Relaxed structures from a DFT study of SiH adsorbed on Si-terminated NiSi2(111)

They can include metastable forms and reference structures, such as a clean host or a free molecule. Learned potentials proposed many of the starting structures, and made any amorphous part.

A slab (HNi36Si73), relaxed in rev-vdW-DF2 with the first 54 atoms held:
110
Lattice="11.5344 0 0 -5.7672 9.9891 0 0 0 27.5" pbc="T T F"
Si 0 2.22 6
Si 3.845 2.22 6
Si 7.69 2.22 6
Si -1.922 5.55 6
Si 1.922 5.55 6
Si 5.767 5.55 6
Si -3.845 8.879 6
Si 0 8.879 6
Si 3.845 8.879 6
Ni 1.922 1.11 6.785
Ni 5.767 1.11 6.785
Ni 9.612 1.11 6.785
Ni 0 4.44 6.785
Ni 3.845 4.44 6.785
Ni 7.69 4.44 6.785
Ni -1.922 7.769 6.785
Ni 1.922 7.769 6.785
Ni 5.767 7.769 6.785
Si 0 0 7.57
Si 3.845 0 7.57
Si 7.69 0 7.57
Si -1.922 3.33 7.57
Si 1.922 3.33 7.57
Si 5.767 3.33 7.57
Si -3.845 6.659 7.57
Si 0 6.659 7.57
Si 3.845 6.659 7.57
Si 1.922 1.11 9.139
Si 5.767 1.11 9.139
Si 9.612 1.11 9.139
Si 0 4.44 9.139
Si 3.845 4.44 9.139
Si 7.69 4.44 9.139
Si -1.922 7.769 9.139
Si 1.922 7.769 9.139
Si 5.767 7.769 9.139
Ni 0 0 9.924
Ni 3.845 0 9.924
Ni 7.69 0 9.924
Ni -1.922 3.33 9.924
Ni 1.922 3.33 9.924
Ni 5.767 3.33 9.924
Ni -3.845 6.659 9.924
Ni 0 6.659 9.924
Ni 3.845 6.659 9.924
Si 0 2.22 10.709
Si 3.845 2.22 10.709
Si 7.69 2.22 10.709
Si -1.922 5.55 10.709
Si 1.922 5.55 10.709
Si 5.767 5.55 10.709
Si -3.845 8.879 10.709
Si 0 8.879 10.709
Si 3.845 8.879 10.709
Si -1.891 3.308 12.276
Si 1.957 3.309 12.275
Si 5.8 3.308 12.275
Si -3.807 6.641 12.274
Si 0.033 6.633 12.273
Si 3.872 6.642 12.274
Si -5.735 9.976 12.274
Si -1.879 9.969 12.272
Si 1.943 9.968 12.272
Ni -3.795 8.868 13.043
Ni 3.863 8.869 13.043
Ni 0.036 2.204 13.06
Ni 3.884 2.196 13.068
Ni 7.72 2.193 13.066
Ni -1.887 5.526 13.057
Ni 1.957 5.527 13.059
Ni 5.802 5.525 13.059
Ni 0.034 8.842 13.088
Si 5.803 7.76 13.778
Si 1.961 1.086 13.863
Si 5.803 1.078 13.871
Si 9.649 1.087 13.863
Si 0.038 4.42 13.863
Si 3.883 4.417 13.856
Si 7.726 4.417 13.852
Si -1.894 7.739 13.883
Si 1.968 7.74 13.886
Si 0.057 2.182 15.442
Si -1.847 5.499 15.443
Si 1.959 5.498 15.443
Si 5.824 5.537 15.437
Si -3.765 8.855 15.426
Si 3.876 8.856 15.427
Si 3.912 2.196 15.453
Si 7.733 2.195 15.453
Si 0.055 8.822 15.478
Ni 5.823 7.803 16.028
Ni 7.743 4.42 16.15
Ni 1.99 1.082 16.17
Ni 5.824 1.063 16.175
Ni 9.658 1.083 16.171
Ni 0.056 4.385 16.171
Ni 3.906 4.422 16.155
Ni -1.881 7.71 16.204
Ni 1.991 7.71 16.204
Si -1.885 3.304 16.895
Si 1.994 3.305 16.9
Si 5.823 3.307 16.918
Si 0.055 6.607 16.925
Si -1.873 9.942 16.902
Si 1.982 9.942 16.903
Si -5.713 9.961 16.901
Si 3.949 6.627 16.998
Si 7.693 6.625 16.997
Si 5.819 7.178 18.36
H 5.81 8.409 19.24

A slab (HNi36Si73), relaxed in rev-vdW-DF2 with the first 54 atoms held:
110
Lattice="11.5344 0 0 -5.7672 9.9891 0 0 0 27.5" pbc="T T F"
Si 0 2.22 6
Si 3.845 2.22 6
Si 7.69 2.22 6
Si -1.922 5.55 6
Si 1.922 5.55 6
Si 5.767 5.55 6
Si -3.845 8.879 6
Si 0 8.879 6
Si 3.845 8.879 6
Ni 1.922 1.11 6.785
Ni 5.767 1.11 6.785
Ni 9.612 1.11 6.785
Ni 0 4.44 6.785
Ni 3.845 4.44 6.785
Ni 7.69 4.44 6.785
Ni -1.922 7.769 6.785
Ni 1.922 7.769 6.785
Ni 5.767 7.769 6.785
Si 0 0 7.57
Si 3.845 0 7.57
Si 7.69 0 7.57
Si -1.922 3.33 7.57
Si 1.922 3.33 7.57
Si 5.767 3.33 7.57
Si -3.845 6.659 7.57
Si 0 6.659 7.57
Si 3.845 6.659 7.57
Si 1.922 1.11 9.139
Si 5.767 1.11 9.139
Si 9.612 1.11 9.139
Si 0 4.44 9.139
Si 3.845 4.44 9.139
Si 7.69 4.44 9.139
Si -1.922 7.769 9.139
Si 1.922 7.769 9.139
Si 5.767 7.769 9.139
Ni 0 0 9.924
Ni 3.845 0 9.924
Ni 7.69 0 9.924
Ni -1.922 3.33 9.924
Ni 1.922 3.33 9.924
Ni 5.767 3.33 9.924
Ni -3.845 6.659 9.924
Ni 0 6.659 9.924
Ni 3.845 6.659 9.924
Si 0 2.22 10.709
Si 3.845 2.22 10.709
Si 7.69 2.22 10.709
Si -1.922 5.55 10.709
Si 1.922 5.55 10.709
Si 5.767 5.55 10.709
Si -3.845 8.879 10.709
Si 0 8.879 10.709
Si 3.845 8.879 10.709
Si -1.885 3.312 12.274
Si 1.955 3.303 12.273
Si 5.795 3.312 12.274
Si -3.813 6.646 12.274
Si 0.044 6.64 12.272
Si 3.865 6.638 12.272
Si -5.736 9.967 12.276
Si -1.888 9.968 12.275
Si 1.955 9.968 12.275
Ni -1.873 5.538 13.043
Ni 5.785 5.539 13.043
Ni 0.035 2.197 13.057
Ni 3.879 2.198 13.059
Ni 7.724 2.196 13.059
Ni 1.956 5.512 13.088
Ni -3.809 8.864 13.06
Ni 0.039 8.855 13.068
Ni 3.874 8.853 13.066
Si 7.725 4.431 13.778
Si 1.961 1.091 13.863
Si 5.806 1.087 13.856
Si 9.648 1.087 13.852
Si 0.028 4.409 13.884
Si 3.89 4.41 13.886
Si -1.884 7.745 13.863
Si 1.958 7.737 13.87
Si 5.804 7.746 13.863
Si 0.075 2.17 15.443
Si 3.88 2.169 15.443
Si 7.745 2.207 15.437
Si -1.843 5.525 15.426
Si 5.798 5.526 15.427
Si -3.789 8.841 15.442
Si 1.976 5.492 15.478
Si 0.066 8.856 15.453
Si 3.888 8.854 15.453
Ni 7.745 4.473 16.028
Ni 1.978 1.055 16.171
Ni 5.828 1.092 16.155
Ni 9.665 1.091 16.15
Ni 0.041 4.38 16.205
Ni 3.913 4.38 16.205
Ni -1.856 7.741 16.17
Ni 1.978 7.723 16.174
Ni 5.813 7.742 16.171
Si 1.977 3.277 16.925
Si -3.791 6.631 16.9
Si 0.049 6.613 16.902
Si 3.904 6.612 16.902
Si -5.73 9.964 16.895
Si -1.851 9.964 16.899
Si 1.978 9.966 16.917
Si 5.871 3.296 16.997
Si 9.614 3.296 16.997
Si 7.74 3.847 18.363
H 7.734 5.082 19.237

A slab (HNi36Si73), relaxed in rev-vdW-DF2 with the first 54 atoms held:
110
Lattice="11.5344 0 0 -5.7672 9.9891 0 0 0 27.5" pbc="T T F"
Si 0 2.22 6
Si 3.845 2.22 6
Si 7.69 2.22 6
Si -1.922 5.55 6
Si 1.922 5.55 6
Si 5.767 5.55 6
Si -3.845 8.879 6
Si 0 8.879 6
Si 3.845 8.879 6
Ni 1.922 1.11 6.785
Ni 5.767 1.11 6.785
Ni 9.612 1.11 6.785
Ni 0 4.44 6.785
Ni 3.845 4.44 6.785
Ni 7.69 4.44 6.785
Ni -1.922 7.769 6.785
Ni 1.922 7.769 6.785
Ni 5.767 7.769 6.785
Si 0 0 7.57
Si 3.845 0 7.57
Si 7.69 0 7.57
Si -1.922 3.33 7.57
Si 1.922 3.33 7.57
Si 5.767 3.33 7.57
Si -3.845 6.659 7.57
Si 0 6.659 7.57
Si 3.845 6.659 7.57
Si 1.922 1.11 9.139
Si 5.767 1.11 9.139
Si 9.612 1.11 9.139
Si 0 4.44 9.139
Si 3.845 4.44 9.139
Si 7.69 4.44 9.139
Si -1.922 7.769 9.139
Si 1.922 7.769 9.139
Si 5.767 7.769 9.139
Ni 0 0 9.924
Ni 3.845 0 9.924
Ni 7.69 0 9.924
Ni -1.922 3.33 9.924
Ni 1.922 3.33 9.924
Ni 5.767 3.33 9.924
Ni -3.845 6.659 9.924
Ni 0 6.659 9.924
Ni 3.845 6.659 9.924
Si 0 2.22 10.709
Si 3.845 2.22 10.709
Si 7.69 2.22 10.709
Si -1.922 5.55 10.709
Si 1.922 5.55 10.709
Si 5.767 5.55 10.709
Si -3.845 8.879 10.709
Si 0 8.879 10.709
Si 3.845 8.879 10.709
Si -1.888 3.312 12.279
Si 1.953 3.312 12.278
Si 5.797 3.297 12.274
Si -3.8 6.634 12.272
Si 0.032 6.639 12.279
Si 3.864 6.634 12.27
Si -5.736 9.985 12.27
Si -1.879 9.98 12.274
Si 1.94 9.98 12.272
Ni 5.8 5.504 13.041
Ni -3.789 8.873 13.042
Ni 3.853 8.875 13.039
Ni 0.036 2.203 13.064
Ni 3.876 2.202 13.08
Ni 7.725 2.202 13.079
Ni -1.885 5.528 13.064
Ni 1.955 5.527 13.064
Ni 0.033 8.858 13.078
Si 5.799 7.751 13.652
Si 1.958 1.089 13.878
Si 5.802 1.091 13.88
Si 9.65 1.091 13.876
Si 0.037 4.418 13.874
Si 3.881 4.419 13.878
Si 7.728 4.421 13.874
Si -1.887 7.746 13.873
Si 1.958 7.746 13.875
Si 5.823 5.493 15.425
Si -3.769 8.859 15.426
Si 3.883 8.857 15.423
Si 0.056 2.203 15.454
Si 3.893 2.192 15.471
Si 7.751 2.192 15.47
Si -1.856 5.511 15.457
Si 1.966 5.51 15.455
Si 0.055 8.842 15.469
Ni 5.824 7.736 15.845
Ni 1.965 1.072 16.19
Ni 5.824 1.078 16.182
Ni 9.683 1.073 16.188
Ni 0.056 4.408 16.18
Ni 3.899 4.421 16.189
Ni 7.748 4.421 16.186
Ni -1.877 7.729 16.185
Ni 1.989 7.728 16.186
Si -1.87 3.297 16.913
Si 1.977 3.298 16.917
Si 5.822 3.309 16.921
Si 0.055 6.631 16.912
Si -1.876 9.952 16.921
Si 1.986 9.952 16.917
Si 3.964 6.666 16.995
Si 7.677 6.667 16.996
Si 5.822 9.878 16.996
Si 5.816 7.736 18.188
H 5.815 7.732 19.682
